Relaxed structures from a DFT study of S at the Σ5 (210)[001] symmetric tilt grain boundary in fcc Cu

They can include metastable forms and reference structures, such as a clean host or a free molecule. Learned potentials proposed many of the starting structures, and made any amorphous part.

A periodic cell (Cu179S), relaxed in r2SCAN with the first 30 atoms held:
180
Lattice="10.727 0 0 3.5757 7.9954 0 0 0 24.6857" pbc="T T T"
Cu 2.682 3.903 0
Cu 6.257 3.903 0
Cu 9.833 3.903 0
Cu 4.47 7.901 0
Cu 8.045 7.901 0
Cu 11.621 7.901 0
Cu 4.47 2.358 1.133
Cu 8.045 2.358 1.133
Cu 11.621 2.358 1.133
Cu 6.257 6.355 1.133
Cu 9.833 6.355 1.133
Cu 13.409 6.355 1.133
Cu 2.682 0.771 1.672
Cu 6.257 0.771 1.672
Cu 9.833 0.771 1.672
Cu 4.47 4.769 1.672
Cu 8.045 4.769 1.672
Cu 11.621 4.769 1.672
Cu 2.682 0.771 23.013
Cu 6.257 0.771 23.013
Cu 9.833 0.771 23.013
Cu 4.47 4.769 23.013
Cu 8.045 4.769 23.013
Cu 11.621 4.769 23.013
Cu 4.47 2.358 23.553
Cu 8.045 2.358 23.553
Cu 11.621 2.358 23.553
Cu 6.257 6.355 23.553
Cu 9.833 6.355 23.553
Cu 13.409 6.355 23.553
Cu 2.681 3.202 2.561
Cu 6.259 3.203 2.56
Cu 9.832 3.204 2.561
Cu 4.469 7.2 2.561
Cu 8.045 7.198 2.56
Cu 11.621 7.2 2.56
Cu 0.892 1.562 3.399
Cu 4.47 1.561 3.399
Cu 8.044 1.562 3.4
Cu 2.679 5.559 3.402
Cu 6.259 5.558 3.403
Cu 9.833 5.559 3.403
Cu 4.469 3.975 4.154
Cu 8.044 3.975 4.157
Cu 11.62 3.974 4.163
Cu 6.256 7.973 4.152
Cu 9.834 7.974 4.152
Cu 13.406 7.973 4.153
Cu 2.681 2.374 4.963
Cu 6.255 2.376 4.964
Cu 9.832 2.376 4.965
Cu 4.468 6.37 4.964
Cu 8.048 6.373 4.967
Cu 11.616 6.373 4.966
Cu 0.891 0.765 5.767
Cu 4.468 0.768 5.773
Cu 8.045 0.769 5.776
Cu 2.679 4.764 5.78
Cu 6.257 4.762 5.78
Cu 9.832 4.765 5.782
Cu 6.258 7.158 6.548
Cu 13.405 7.16 6.548
Cu 4.465 3.165 6.555
Cu 8.047 3.166 6.557
Cu 11.62 3.163 6.566
Cu 9.831 7.171 6.559
Cu 2.675 1.562 7.367
Cu 6.255 1.566 7.364
Cu 9.836 1.556 7.369
Cu 4.467 5.546 7.368
Cu 8.044 5.556 7.369
Cu 11.618 5.56 7.365
Cu 4.473 7.94 8.142
Cu 2.675 3.96 8.196
Cu 6.256 3.957 8.181
Cu 9.834 3.956 8.187
Cu 8.027 7.965 8.173
Cu 11.628 7.961 8.18
Cu 4.459 2.385 8.942
Cu 8.054 2.374 8.94
Cu 11.616 2.391 8.939
Cu 6.255 6.367 8.934
Cu 9.824 6.377 8.924
Cu 13.413 6.381 8.929
Cu 6.252 0.744 9.749
Cu 2.698 0.738 9.782
Cu 9.81 0.729 9.786
Cu 4.456 4.738 9.79
Cu 8.063 4.719 9.773
Cu 11.61 4.773 9.767
Cu 6.258 3.193 10.64
Cu 8.057 7.178 10.627
Cu 2.653 3.177 10.735
Cu 9.854 3.168 10.738
Cu 4.478 7.144 10.682
Cu 11.592 7.176 10.652
S 0.89 1.47 11.12
Cu 4.515 1.594 11.213
Cu 7.99 1.587 11.215
Cu 2.672 5.595 11.206
Cu 6.281 5.583 11.206
Cu 9.812 5.588 11.21
Cu 4.481 4.047 12.345
Cu 8.035 4.03 12.348
Cu 6.239 0.029 12.357
Cu 11.613 4.251 12.4
Cu 6.386 7.941 12.38
Cu 13.294 7.949 12.382
Cu 0.898 1.644 13.33
Cu 4.464 1.615 13.48
Cu 8.042 1.605 13.482
Cu 2.714 5.628 13.485
Cu 6.261 5.599 13.48
Cu 9.792 5.621 13.487
Cu 2.683 3.222 14.01
Cu 6.255 3.196 14.033
Cu 9.827 3.213 14.013
Cu 4.486 7.209 14.035
Cu 8.043 7.201 14.079
Cu 11.601 7.188 14.056
Cu 2.658 0.784 14.885
Cu 6.252 0.773 14.922
Cu 9.856 0.773 14.877
Cu 4.478 4.766 14.922
Cu 8.034 4.759 14.927
Cu 11.618 4.778 14.913
Cu 8.048 2.401 15.75
Cu 11.619 2.396 15.673
Cu 4.462 2.405 15.752
Cu 6.254 6.406 15.759
Cu 9.827 6.407 15.763
Cu 13.413 6.409 15.756
Cu 2.675 3.985 16.496
Cu 6.255 3.981 16.512
Cu 9.837 3.982 16.499
Cu 4.47 7.986 16.508
Cu 8.033 7.991 16.517
Cu 11.629 7.99 16.507
Cu 2.67 1.589 17.305
Cu 6.256 1.586 17.318
Cu 9.843 1.587 17.301
Cu 4.467 5.582 17.32
Cu 8.045 5.584 17.322
Cu 11.62 5.588 17.315
Cu 4.464 3.188 18.129
Cu 8.049 3.188 18.127
Cu 11.62 3.185 18.102
Cu 6.254 7.189 18.134
Cu 9.833 7.192 18.134
Cu 13.41 7.19 18.131
Cu 0.893 0.789 18.906
Cu 4.465 0.789 18.907
Cu 8.048 0.789 18.904
Cu 2.677 4.782 18.902
Cu 6.257 4.783 18.906
Cu 9.835 4.784 18.903
Cu 2.677 2.39 19.715
Cu 6.257 2.391 19.719
Cu 9.837 2.391 19.713
Cu 4.468 6.387 19.722
Cu 8.045 6.389 19.721
Cu 11.621 6.389 19.718
Cu 4.467 3.987 20.529
Cu 8.048 3.987 20.529
Cu 11.62 3.984 20.521
Cu 6.256 7.986 20.532
Cu 9.833 7.987 20.532
Cu 13.408 7.986 20.53
Cu 0.894 1.57 21.284
Cu 4.468 1.57 21.283
Cu 8.047 1.57 21.282
Cu 2.68 5.565 21.282
Cu 6.258 5.566 21.282
Cu 9.835 5.568 21.281
Cu 2.68 3.207 22.123
Cu 6.258 3.207 22.124
Cu 9.835 3.207 22.123
Cu 4.469 7.204 22.125
Cu 8.045 7.204 22.125
Cu 11.621 7.204 22.125

A periodic cell (Cu180S), relaxed in r2SCAN with the first 30 atoms held:
181
Lattice="10.727 0 0 3.5757 7.9954 0 0 0 24.6857" pbc="T T T"
Cu 2.682 3.903 0
Cu 6.257 3.903 0
Cu 9.833 3.903 0
Cu 4.47 7.901 0
Cu 8.045 7.901 0
Cu 11.621 7.901 0
Cu 4.47 2.358 1.133
Cu 8.045 2.358 1.133
Cu 11.621 2.358 1.133
Cu 6.257 6.355 1.133
Cu 9.833 6.355 1.133
Cu 13.409 6.355 1.133
Cu 2.682 0.771 1.672
Cu 6.257 0.771 1.672
Cu 9.833 0.771 1.672
Cu 4.47 4.769 1.672
Cu 8.045 4.769 1.672
Cu 11.621 4.769 1.672
Cu 2.682 0.771 23.013
Cu 6.257 0.771 23.013
Cu 9.833 0.771 23.013
Cu 4.47 4.769 23.013
Cu 8.045 4.769 23.013
Cu 11.621 4.769 23.013
Cu 4.47 2.358 23.553
Cu 8.045 2.358 23.553
Cu 11.621 2.358 23.553
Cu 6.257 6.355 23.553
Cu 9.833 6.355 23.553
Cu 13.409 6.355 23.553
Cu 2.683 3.203 2.55
Cu 6.258 3.204 2.551
Cu 9.833 3.201 2.555
Cu 4.468 7.202 2.552
Cu 8.046 7.2 2.551
Cu 11.622 7.201 2.551
Cu 0.893 1.562 3.394
Cu 4.471 1.559 3.391
Cu 8.044 1.56 3.395
Cu 2.682 5.56 3.391
Cu 6.255 5.559 3.391
Cu 9.834 5.56 3.39
Cu 4.469 3.976 4.136
Cu 8.043 3.977 4.136
Cu 11.623 3.976 4.137
Cu 6.255 7.972 4.138
Cu 9.835 7.97 4.142
Cu 13.407 7.975 4.142
Cu 2.685 2.374 4.942
Cu 6.254 2.374 4.943
Cu 4.467 6.376 4.946
Cu 8.044 6.373 4.946
Cu 11.624 6.375 4.947
Cu 9.832 2.376 4.952
Cu 9.835 4.767 5.747
Cu 0.893 0.77 5.76
Cu 4.471 0.761 5.754
Cu 8.043 0.764 5.766
Cu 2.685 4.768 5.754
Cu 6.251 4.766 5.752
Cu 4.468 3.165 6.527
Cu 8.035 3.165 6.519
Cu 11.631 3.167 6.523
Cu 6.256 7.165 6.532
Cu 9.831 7.156 6.536
Cu 13.41 7.169 6.538
Cu 2.695 1.558 7.334
Cu 6.246 1.553 7.333
Cu 9.828 1.563 7.344
Cu 4.47 5.561 7.34
Cu 8.035 5.553 7.329
Cu 11.628 5.56 7.338
Cu 2.693 3.96 8.144
Cu 6.248 3.955 8.137
Cu 9.83 3.964 8.104
Cu 8.044 7.939 8.149
Cu 4.481 7.959 8.149
Cu 11.607 7.946 8.159
Cu 4.474 2.366 8.908
Cu 8.012 2.368 8.888
Cu 11.646 2.37 8.886
Cu 9.823 6.349 8.905
Cu 6.256 6.364 8.905
Cu 13.416 6.367 8.909
Cu 2.707 0.729 9.738
Cu 6.227 0.712 9.742
Cu 9.833 0.717 9.701
Cu 4.477 4.731 9.737
Cu 11.64 4.744 9.737
Cu 8.015 4.753 9.734
Cu 9.824 3.242 10.426
Cu 2.707 3.179 10.623
Cu 6.239 3.182 10.625
Cu 11.622 7.135 10.61
Cu 4.484 7.151 10.597
Cu 8.028 7.158 10.638
Cu 0.988 1.548 11.162
Cu 7.943 1.53 11.161
Cu 4.471 1.576 11.204
Cu 2.709 5.563 11.196
Cu 6.237 5.583 11.202
Cu 9.823 5.607 11.198
Cu 2.697 0.002 12.342
S 9.825 2.12 12.343
Cu 4.479 4.003 12.341
Cu 7.981 4.162 12.344
Cu 11.674 4.159 12.344
Cu 13.426 7.788 12.341
Cu 9.804 7.985 12.343
Cu 0.988 1.55 13.526
Cu 7.941 1.535 13.524
Cu 4.47 1.577 13.481
Cu 2.708 5.567 13.489
Cu 6.235 5.581 13.484
Cu 9.822 5.604 13.491
Cu 8.026 7.157 14.044
Cu 2.706 3.181 14.059
Cu 6.235 3.182 14.06
Cu 11.62 7.138 14.074
Cu 4.485 7.151 14.089
Cu 9.825 3.241 14.261
Cu 2.708 0.731 14.947
Cu 6.225 0.713 14.943
Cu 4.475 4.731 14.948
Cu 11.641 4.745 14.948
Cu 9.831 0.717 14.985
Cu 8.014 4.752 14.951
Cu 4.47 2.368 15.777
Cu 8.009 2.37 15.799
Cu 11.647 2.373 15.8
Cu 6.255 6.365 15.78
Cu 9.823 6.351 15.781
Cu 13.415 6.369 15.776
Cu 2.693 3.961 16.541
Cu 6.243 3.956 16.548
Cu 8.043 7.939 16.535
Cu 11.604 7.947 16.525
Cu 4.482 7.959 16.535
Cu 9.829 3.966 16.581
Cu 9.829 1.566 17.341
Cu 4.468 5.562 17.345
Cu 11.628 5.561 17.346
Cu 2.695 1.56 17.352
Cu 6.242 1.553 17.353
Cu 8.034 5.553 17.356
Cu 13.409 7.17 18.146
Cu 4.468 3.166 18.16
Cu 8.033 3.165 18.167
Cu 11.63 3.168 18.162
Cu 6.257 7.165 18.154
Cu 9.83 7.157 18.151
Cu 0.894 0.771 18.924
Cu 4.469 0.759 18.933
Cu 8.042 0.764 18.919
Cu 2.684 4.768 18.931
Cu 6.25 4.766 18.934
Cu 9.835 4.766 18.937
Cu 2.684 2.374 19.744
Cu 6.254 2.373 19.743
Cu 9.831 2.377 19.734
Cu 4.468 6.377 19.738
Cu 8.043 6.372 19.741
Cu 11.622 6.374 19.737
Cu 11.622 3.976 20.549
Cu 6.254 7.973 20.548
Cu 9.834 7.97 20.546
Cu 13.408 7.975 20.541
Cu 4.468 3.976 20.55
Cu 8.044 3.976 20.55
Cu 0.892 1.561 21.292
Cu 4.469 1.558 21.296
Cu 8.046 1.56 21.29
Cu 2.682 5.56 21.294
Cu 6.257 5.56 21.294
Cu 9.834 5.558 21.295
Cu 2.682 3.204 22.135
Cu 6.258 3.202 22.135
Cu 9.833 3.202 22.132
Cu 4.468 7.202 22.133
Cu 8.045 7.2 22.134
Cu 11.621 7.201 22.134

A periodic cell (Cu180S), relaxed in r2SCAN with the first 30 atoms held:
181
Lattice="10.727 0 0 3.5757 7.9954 0 0 0 24.6857" pbc="T T T"
Cu 2.682 3.903 0
Cu 6.257 3.903 0
Cu 9.833 3.903 0
Cu 4.47 7.901 0
Cu 8.045 7.901 0
Cu 11.621 7.901 0
Cu 4.47 2.358 1.133
Cu 8.045 2.358 1.133
Cu 11.621 2.358 1.133
Cu 6.257 6.355 1.133
Cu 9.833 6.355 1.133
Cu 13.409 6.355 1.133
Cu 2.682 0.771 1.672
Cu 6.257 0.771 1.672
Cu 9.833 0.771 1.672
Cu 4.47 4.769 1.672
Cu 8.045 4.769 1.672
Cu 11.621 4.769 1.672
Cu 2.682 0.771 23.013
Cu 6.257 0.771 23.013
Cu 9.833 0.771 23.013
Cu 4.47 4.769 23.013
Cu 8.045 4.769 23.013
Cu 11.621 4.769 23.013
Cu 4.47 2.358 23.553
Cu 8.045 2.358 23.553
Cu 11.621 2.358 23.553
Cu 6.257 6.355 23.553
Cu 9.833 6.355 23.553
Cu 13.409 6.355 23.553
Cu 4.468 7.192 2.55
Cu 2.681 3.197 2.552
Cu 6.258 3.197 2.552
Cu 9.835 3.199 2.551
Cu 8.046 7.193 2.551
Cu 11.623 7.193 2.556
Cu 0.894 1.548 3.386
Cu 4.467 1.551 3.389
Cu 8.05 1.555 3.385
Cu 2.678 5.545 3.394
Cu 6.258 5.543 3.389
Cu 9.838 5.549 3.397
Cu 4.464 3.958 4.14
Cu 8.052 3.959 4.144
Cu 11.622 3.959 4.15
Cu 6.255 7.956 4.134
Cu 9.834 7.96 4.135
Cu 13.412 7.957 4.137
Cu 2.673 2.355 4.946
Cu 6.256 2.359 4.94
Cu 9.844 2.357 4.947
Cu 4.469 6.348 4.939
Cu 8.044 6.351 4.942
Cu 11.625 6.353 4.959
Cu 4.458 0.745 5.744
Cu 8.054 0.753 5.73
Cu 6.257 4.733 5.749
Cu 0.898 0.744 5.751
Cu 2.675 4.739 5.768
Cu 9.843 4.738 5.769
Cu 4.453 3.134 6.527
Cu 8.06 3.13 6.532
Cu 6.25 7.132 6.517
Cu 9.828 7.136 6.516
Cu 13.425 7.137 6.523
Cu 11.627 3.136 6.562
Cu 2.669 1.53 7.348
Cu 6.248 1.527 7.309
Cu 9.859 1.534 7.343
Cu 4.475 5.517 7.329
Cu 8.039 5.515 7.321
Cu 11.625 5.525 7.37
Cu 6.254 3.894 8.117
Cu 4.483 7.919 8.145
Cu 8.025 7.918 8.116
Cu 11.633 7.938 8.062
Cu 2.675 3.921 8.176
Cu 9.846 3.912 8.171
Cu 4.46 2.322 8.896
Cu 8.047 2.306 8.896
Cu 6.257 6.322 8.888
Cu 9.802 6.321 8.877
Cu 13.444 6.324 8.892
Cu 11.632 2.327 8.986
Cu 6.235 0.712 9.682
Cu 9.868 0.701 9.742
Cu 4.515 4.672 9.716
Cu 8.004 4.658 9.691
Cu 2.676 0.693 9.758
Cu 11.613 4.695 9.812
Cu 11.604 7.179 10.347
Cu 8.048 7.121 10.543
Cu 2.715 3.095 10.626
Cu 6.258 3.104 10.605
Cu 9.799 3.077 10.618
Cu 4.506 7.102 10.618
Cu 4.495 1.514 11.183
Cu 8.016 1.5 11.181
Cu 2.794 5.475 11.17
Cu 6.287 5.514 11.185
Cu 9.689 5.461 11.162
Cu 0.903 1.46 11.304
Cu 11.612 3.792 12.282
Cu 7.983 3.927 12.322
Cu 4.537 3.968 12.324
Cu 6.42 7.877 12.267
Cu 13.295 7.897 12.258
Cu 9.804 7.952 12.324
Cu 11.586 6.121 12.364
Cu 4.53 1.601 13.457
Cu 7.972 1.583 13.464
S 0.879 1.686 13.529
Cu 2.842 5.604 13.507
Cu 6.281 5.599 13.469
Cu 9.632 5.573 13.508
Cu 2.736 3.221 14.028
Cu 9.768 3.197 14.044
Cu 4.534 7.248 13.991
Cu 6.256 3.198 14.077
Cu 8.005 7.231 14.113
Cu 11.614 7.293 14.308
Cu 2.686 0.812 14.911
Cu 9.86 0.798 14.919
Cu 11.61 4.837 14.853
Cu 6.225 0.786 14.988
Cu 7.989 4.74 14.987
Cu 4.523 4.771 14.953
Cu 4.46 2.413 15.761
Cu 8.038 2.381 15.768
Cu 11.629 2.462 15.771
Cu 6.242 6.417 15.766
Cu 9.79 6.407 15.79
Cu 13.459 6.431 15.775
Cu 4.431 0.006 16.545
Cu 2.684 4.018 16.495
Cu 9.828 4 16.508
Cu 8.06 0.018 16.602
Cu 6.248 3.973 16.561
Cu 4.486 7.994 16.551
Cu 2.674 1.607 17.335
Cu 9.849 1.602 17.338
Cu 11.623 5.595 17.302
Cu 6.241 1.594 17.361
Cu 4.477 5.586 17.351
Cu 8.026 5.59 17.351
Cu 8.049 3.189 18.146
Cu 11.624 3.205 18.132
Cu 9.822 7.197 18.15
Cu 4.454 3.193 18.154
Cu 6.254 7.191 18.163
Cu 13.419 7.192 18.159
Cu 0.896 0.796 18.933
Cu 4.458 0.791 18.934
Cu 8.048 0.8 18.947
Cu 2.676 4.793 18.913
Cu 6.254 4.783 18.933
Cu 9.834 4.791 18.909
Cu 2.675 2.398 19.738
Cu 6.252 2.397 19.74
Cu 9.839 2.399 19.734
Cu 4.468 6.392 19.742
Cu 8.047 6.391 19.74
Cu 11.617 6.393 19.72
Cu 4.463 3.993 20.546
Cu 8.049 3.989 20.541
Cu 11.619 3.992 20.531
Cu 9.832 7.989 20.545
Cu 13.409 7.99 20.546
Cu 6.255 7.99 20.55
Cu 0.892 1.574 21.296
Cu 4.467 1.573 21.294
Cu 8.047 1.575 21.298
Cu 2.675 5.569 21.288
Cu 6.259 5.569 21.292
Cu 9.837 5.57 21.288
Cu 2.678 3.211 22.134
Cu 6.257 3.21 22.134
Cu 9.835 3.211 22.131
Cu 4.468 7.207 22.135
Cu 8.045 7.206 22.134
Cu 11.621 7.205 22.13

A periodic cell (Cu179S), relaxed in r2SCAN with the first 30 atoms held:
180
Lattice="10.727 0 0 3.5757 7.9954 0 0 0 24.6857" pbc="T T T"
Cu 2.682 3.903 0
Cu 6.257 3.903 0
Cu 9.833 3.903 0
Cu 4.47 7.901 0
Cu 8.045 7.901 0
Cu 11.621 7.901 0
Cu 4.47 2.358 1.133
Cu 8.045 2.358 1.133
Cu 11.621 2.358 1.133
Cu 6.257 6.355 1.133
Cu 9.833 6.355 1.133
Cu 13.409 6.355 1.133
Cu 2.682 0.771 1.672
Cu 6.257 0.771 1.672
Cu 9.833 0.771 1.672
Cu 4.47 4.769 1.672
Cu 8.045 4.769 1.672
Cu 11.621 4.769 1.672
Cu 2.682 0.771 23.013
Cu 6.257 0.771 23.013
Cu 9.833 0.771 23.013
Cu 4.47 4.769 23.013
Cu 8.045 4.769 23.013
Cu 11.621 4.769 23.013
Cu 4.47 2.358 23.553
Cu 8.045 2.358 23.553
Cu 11.621 2.358 23.553
Cu 6.257 6.355 23.553
Cu 9.833 6.355 23.553
Cu 13.409 6.355 23.553
Cu 2.682 3.198 2.557
Cu 6.258 3.198 2.558
Cu 9.833 3.197 2.557
Cu 4.469 7.195 2.557
Cu 8.045 7.194 2.556
Cu 11.621 7.195 2.558
Cu 0.894 1.554 3.397
Cu 4.47 1.555 3.399
Cu 8.042 1.553 3.397
Cu 2.68 5.554 3.397
Cu 6.259 5.552 3.396
Cu 9.832 5.553 3.395
Cu 4.469 3.967 4.145
Cu 8.044 3.965 4.148
Cu 11.62 3.966 4.146
Cu 6.257 7.962 4.146
Cu 9.834 7.96 4.149
Cu 13.406 7.964 4.148
Cu 2.683 2.362 4.959
Cu 6.257 2.363 4.958
Cu 9.831 2.361 4.956
Cu 4.47 6.364 4.956
Cu 8.047 6.359 4.961
Cu 11.617 6.36 4.963
Cu 4.472 0.745 5.766
Cu 0.893 0.751 5.768
Cu 8.042 0.752 5.769
Cu 2.682 4.754 5.765
Cu 6.257 4.753 5.764
Cu 9.832 4.753 5.761
Cu 4.47 3.149 6.539
Cu 8.045 3.155 6.539
Cu 11.619 3.152 6.536
Cu 13.404 7.151 6.546
Cu 6.265 7.146 6.55
Cu 9.827 7.143 6.559
Cu 2.701 1.527 7.345
Cu 6.243 1.53 7.346
Cu 4.471 5.545 7.348
Cu 9.826 1.548 7.359
Cu 8.046 5.54 7.358
Cu 11.615 5.536 7.358
Cu 2.696 3.926 8.149
Cu 6.244 3.936 8.151
Cu 9.83 3.935 8.172
Cu 4.474 7.941 8.159
Cu 8.051 7.932 8.2
Cu 11.604 7.927 8.172
Cu 4.474 2.345 8.925
Cu 8.017 2.348 8.884
Cu 11.645 2.343 8.874
Cu 9.828 6.329 8.948
Cu 13.412 6.338 8.91
Cu 6.253 6.367 8.925
Cu 9.814 0.666 9.711
Cu 4.473 4.723 9.744
Cu 7.989 4.709 9.724
Cu 11.668 4.702 9.724
Cu 2.676 0.717 9.785
Cu 6.273 0.717 9.777
Cu 2.709 3.142 10.632
Cu 6.235 3.145 10.636
Cu 4.463 7.176 10.637
Cu 8.087 7.098 10.709
Cu 11.579 7.096 10.696
Cu 4.474 1.533 11.2
Cu 0.838 1.595 11.152
Cu 8.085 1.555 11.161
Cu 9.83 5.356 11.156
Cu 2.717 5.564 11.194
Cu 6.22 5.58 11.198
S 9.817 3.048 11.787
Cu 2.647 0.062 12.327
Cu 6.275 0.064 12.345
Cu 4.472 4.011 12.34
Cu 13.416 7.938 12.334
Cu 11.784 4.147 12.396
Cu 7.869 4.156 12.4
Cu 0.92 1.617 13.469
Cu 4.463 1.621 13.47
Cu 8.013 1.611 13.475
Cu 2.728 5.621 13.484
Cu 6.202 5.636 13.48
Cu 9.83 5.709 13.452
Cu 8.011 7.214 14.003
Cu 11.647 7.213 14.027
Cu 2.705 3.213 14.073
Cu 6.225 3.215 14.074
Cu 9.828 3.248 14.101
Cu 4.464 7.232 14.055
Cu 2.68 0.78 14.915
Cu 6.248 0.765 14.905
Cu 9.831 0.782 14.918
Cu 8.025 4.808 14.92
Cu 11.631 4.806 14.921
Cu 4.467 4.786 14.951
Cu 9.828 6.409 15.748
Cu 4.467 2.409 15.763
Cu 8.033 2.421 15.751
Cu 11.623 2.422 15.75
Cu 6.248 6.42 15.764
Cu 13.411 6.418 15.767
Cu 0.893 0.007 16.522
Cu 2.679 3.997 16.53
Cu 6.252 3.999 16.53
Cu 9.829 4 16.506
Cu 8.042 7.989 16.502
Cu 11.615 7.993 16.505
Cu 2.68 1.593 17.323
Cu 6.256 1.592 17.319
Cu 9.828 1.599 17.318
Cu 4.467 5.599 17.337
Cu 8.041 5.596 17.327
Cu 11.619 5.597 17.326
Cu 4.468 3.197 18.14
Cu 8.043 3.198 18.136
Cu 11.618 3.198 18.137
Cu 6.259 7.196 18.141
Cu 9.83 7.193 18.13
Cu 13.405 7.2 18.137
Cu 0.892 0.796 18.912
Cu 4.47 0.792 18.907
Cu 8.041 0.794 18.905
Cu 2.679 4.794 18.916
Cu 6.257 4.793 18.918
Cu 9.831 4.79 18.906
Cu 2.68 2.396 19.724
Cu 6.256 2.396 19.723
Cu 9.83 2.397 19.723
Cu 4.468 6.398 19.729
Cu 8.045 6.395 19.728
Cu 11.617 6.395 19.726
Cu 4.468 3.994 20.536
Cu 8.046 3.992 20.535
Cu 11.619 3.993 20.535
Cu 6.258 7.992 20.535
Cu 9.832 7.989 20.532
Cu 13.406 7.991 20.535
Cu 0.892 1.573 21.285
Cu 4.47 1.573 21.285
Cu 8.044 1.573 21.284
Cu 2.68 5.572 21.287
Cu 6.258 5.571 21.287
Cu 9.833 5.569 21.284
Cu 2.682 3.209 22.127
Cu 6.257 3.209 22.127
Cu 9.833 3.209 22.128
Cu 4.47 7.208 22.129
Cu 8.046 7.208 22.129
Cu 11.619 7.207 22.129

A periodic cell (Cu179S), relaxed in r2SCAN with the first 30 atoms held:
180
Lattice="10.727 0 0 3.5757 7.9954 0 0 0 24.6857" pbc="T T T"
Cu 2.682 3.903 0
Cu 6.257 3.903 0
Cu 9.833 3.903 0
Cu 4.47 7.901 0
Cu 8.045 7.901 0
Cu 11.621 7.901 0
Cu 4.47 2.358 1.133
Cu 8.045 2.358 1.133
Cu 11.621 2.358 1.133
Cu 6.257 6.355 1.133
Cu 9.833 6.355 1.133
Cu 13.409 6.355 1.133
Cu 2.682 0.771 1.672
Cu 6.257 0.771 1.672
Cu 9.833 0.771 1.672
Cu 4.47 4.769 1.672
Cu 8.045 4.769 1.672
Cu 11.621 4.769 1.672
Cu 2.682 0.771 23.013
Cu 6.257 0.771 23.013
Cu 9.833 0.771 23.013
Cu 4.47 4.769 23.013
Cu 8.045 4.769 23.013
Cu 11.621 4.769 23.013
Cu 4.47 2.358 23.553
Cu 8.045 2.358 23.553
Cu 11.621 2.358 23.553
Cu 6.257 6.355 23.553
Cu 9.833 6.355 23.553
Cu 13.409 6.355 23.553
Cu 2.682 3.205 2.556
Cu 6.257 3.204 2.558
Cu 9.832 3.205 2.557
Cu 4.469 7.202 2.559
Cu 8.046 7.201 2.559
Cu 11.62 7.202 2.558
Cu 0.89 1.566 3.4
Cu 4.471 1.564 3.399
Cu 8.044 1.564 3.399
Cu 2.682 5.563 3.399
Cu 6.257 5.562 3.4
Cu 9.832 5.563 3.4
Cu 11.619 3.979 4.148
Cu 4.469 3.98 4.151
Cu 8.045 3.981 4.151
Cu 6.257 7.978 4.151
Cu 9.833 7.977 4.151
Cu 13.405 7.977 4.151
Cu 2.682 2.383 4.955
Cu 6.259 2.381 4.96
Cu 9.828 2.382 4.959
Cu 4.468 6.378 4.96
Cu 8.044 6.379 4.962
Cu 11.62 6.379 4.963
Cu 0.888 0.773 5.77
Cu 4.473 0.776 5.772
Cu 8.043 0.774 5.775
Cu 2.677 4.773 5.772
Cu 6.256 4.773 5.773
Cu 9.833 4.775 5.774
Cu 4.472 3.177 6.548
Cu 8.043 3.176 6.549
Cu 11.617 3.175 6.543
Cu 6.255 7.173 6.547
Cu 9.833 7.173 6.552
Cu 13.407 7.17 6.551
Cu 2.677 1.576 7.337
Cu 6.259 1.571 7.364
Cu 9.83 1.569 7.359
Cu 4.467 5.565 7.357
Cu 8.043 5.565 7.361
Cu 11.618 5.568 7.369
Cu 2.676 3.967 8.166
Cu 6.258 3.968 8.176
Cu 9.832 3.968 8.168
Cu 4.465 7.966 8.167
Cu 8.043 7.968 8.169
Cu 11.621 7.961 8.175
Cu 4.468 2.384 8.919
Cu 8.049 2.377 8.926
Cu 11.61 2.393 8.921
Cu 6.253 6.386 8.922
Cu 9.824 6.384 8.933
Cu 13.413 6.382 8.934
Cu 2.672 0.803 9.708
Cu 6.259 0.743 9.776
Cu 9.833 0.746 9.771
Cu 4.456 4.74 9.756
Cu 8.05 4.741 9.761
Cu 11.619 4.753 9.768
Cu 6.268 3.165 10.641
Cu 9.821 3.201 10.646
Cu 4.465 7.205 10.63
Cu 8.043 7.196 10.629
Cu 2.672 3.195 10.65
Cu 11.621 7.175 10.655
Cu 0.862 1.64 11.2
Cu 4.481 1.625 11.196
Cu 8.055 1.592 11.205
Cu 6.245 5.504 11.188
Cu 2.687 5.599 11.209
Cu 9.829 5.599 11.208
Cu 9.807 0.048 12.341
Cu 6.29 0.055 12.342
Cu 4.446 3.98 12.345
Cu 8.062 3.996 12.343
Cu 11.621 4.034 12.341
S 6.291 7.532 12.365
Cu 0.869 1.628 13.486
Cu 4.475 1.616 13.487
Cu 8.056 1.587 13.48
Cu 6.255 5.495 13.505
Cu 2.684 5.591 13.478
Cu 9.831 5.592 13.477
Cu 2.671 3.189 14.036
Cu 6.265 3.156 14.041
Cu 9.827 3.191 14.035
Cu 11.621 7.169 14.027
Cu 4.464 7.193 14.051
Cu 8.049 7.19 14.061
Cu 6.259 0.738 14.907
Cu 9.833 0.74 14.914
Cu 4.456 4.735 14.93
Cu 8.056 4.73 14.929
Cu 11.618 4.747 14.919
Cu 2.673 0.797 14.982
Cu 4.469 2.379 15.766
Cu 8.049 2.37 15.759
Cu 11.611 2.386 15.766
Cu 6.255 6.379 15.769
Cu 9.826 6.381 15.752
Cu 13.411 6.377 15.753
Cu 2.676 3.961 16.52
Cu 6.259 3.961 16.507
Cu 9.833 3.96 16.518
Cu 4.464 7.96 16.519
Cu 8.046 7.962 16.518
Cu 11.62 7.955 16.509
Cu 2.678 1.572 17.348
Cu 6.26 1.566 17.321
Cu 9.829 1.563 17.327
Cu 4.467 5.56 17.328
Cu 8.048 5.561 17.326
Cu 11.618 5.563 17.319
Cu 4.473 3.173 18.137
Cu 8.044 3.172 18.135
Cu 11.616 3.17 18.144
Cu 6.257 7.171 18.14
Cu 9.834 7.17 18.135
Cu 13.405 7.166 18.136
Cu 0.889 0.769 18.917
Cu 4.473 0.773 18.913
Cu 8.043 0.77 18.911
Cu 2.677 4.768 18.915
Cu 6.258 4.769 18.91
Cu 9.835 4.77 18.913
Cu 2.682 2.378 19.73
Cu 6.259 2.378 19.726
Cu 9.828 2.378 19.727
Cu 4.468 6.375 19.725
Cu 8.045 6.377 19.725
Cu 11.62 6.374 19.725
Cu 4.468 3.977 20.535
Cu 8.046 3.979 20.534
Cu 11.619 3.977 20.54
Cu 6.257 7.977 20.535
Cu 9.834 7.976 20.536
Cu 13.406 7.974 20.535
Cu 0.893 1.562 21.287
Cu 4.471 1.561 21.288
Cu 8.045 1.561 21.287
Cu 2.682 5.559 21.288
Cu 6.258 5.56 21.285
Cu 9.832 5.56 21.287
Cu 2.682 3.202 22.129
Cu 6.258 3.204 22.126
Cu 9.832 3.203 22.129
Cu 4.47 7.201 22.126
Cu 8.045 7.201 22.127
Cu 11.62 7.2 22.128
